Relaxed crystal structures

TiVCS (P-3m1), relaxed in r2SCAN:
{"group": "P-3m1", "cell": {"a": 3.177, "c": 10.86}, "sites": [["Ti", "2d", "1/3", "2/3", 0.1031], ["V", "2d", "1/3", "2/3", 0.4121], ["S", "2d", "1/3", "2/3", 0.7416], ["C", "1a", 0, 0, 0], ["C", "1b", 0, 0, 0.5]]}

NbVCP (P-3m1), relaxed in r2SCAN:
{"group": "P-3m1", "cell": {"a": 3.199, "c": 11.162}, "sites": [["Nb", "2d", "1/3", "2/3", 0.1071], ["V", "2d", "1/3", "2/3", 0.4089], ["P", "2d", "1/3", "2/3", 0.7339], ["C", "1a", 0, 0, 0], ["C", "1b", 0, 0, 0.5]]}

TiVCP (P-3m1), relaxed in r2SCAN:
{"group": "P-3m1", "cell": {"a": 3.117, "c": 11.174}, "sites": [["Ti", "2d", "1/3", "2/3", 0.1044], ["V", "2d", "1/3", "2/3", 0.4061], ["P", "2d", "1/3", "2/3", 0.7386], ["C", "1a", 0, 0, 0], ["C", "1b", 0, 0, 0.5]]}

TiVMo2C4 (P-3m1), relaxed in r2SCAN:
{"group": "P-3m1", "cell": {"a": 2.989, "c": 10.185}, "sites": [["C", "2d", "1/3", "2/3", 0.1246], ["C", "2d", "1/3", "2/3", 0.3822], ["Mo", "2d", "1/3", "2/3", 0.7474], ["Ti", "1a", 0, 0, 0], ["V", "1b", 0, 0, 0.5]]}

ScVMo2C4 (P-3m1), relaxed in r2SCAN:
{"group": "P-3m1", "cell": {"a": 3.03, "c": 10.358}, "sites": [["C", "2d", "1/3", "2/3", 0.1392], ["C", "2d", "1/3", "2/3", 0.3869], ["Mo", "2d", "1/3", "2/3", 0.7398], ["Sc", "1a", 0, 0, 0], ["V", "1b", 0, 0, 0.5]]}

NbVCN (P-3m1), relaxed in r2SCAN:
{"group": "P-3m1", "cell": {"a": 2.996, "c": 10.24}, "sites": [["N", "2d", "1/3", "2/3", 0.116], ["C", "2d", "1/3", "2/3", 0.3849], ["Nb", "2d", "1/3", "2/3", 0.7463], ["V", "1a", 0, 0, 0], ["V", "1b", 0, 0, 0.5]]}

TaVMo2C4 (P-3m1), relaxed in r2SCAN:
{"group": "P-3m1", "cell": {"a": 3.027, "c": 10.263}, "sites": [["C", "2d", "1/3", "2/3", 0.1276], ["C", "2d", "1/3", "2/3", 0.3827], ["Mo", "2d", "1/3", "2/3", 0.7456], ["Ta", "1a", 0, 0, 0], ["V", "1b", 0, 0, 0.5]]}

TiVCr2C4 (P-3m1), relaxed in r2SCAN:
{"group": "P-3m1", "cell": {"a": 2.925, "c": 9.577}, "sites": [["C", "2d", "1/3", "2/3", 0.1341], ["C", "2d", "1/3", "2/3", 0.3749], ["Cr", "2d", "1/3", "2/3", 0.7456], ["Ti", "1a", 0, 0, 0], ["V", "1b", 0, 0, 0.5]]}
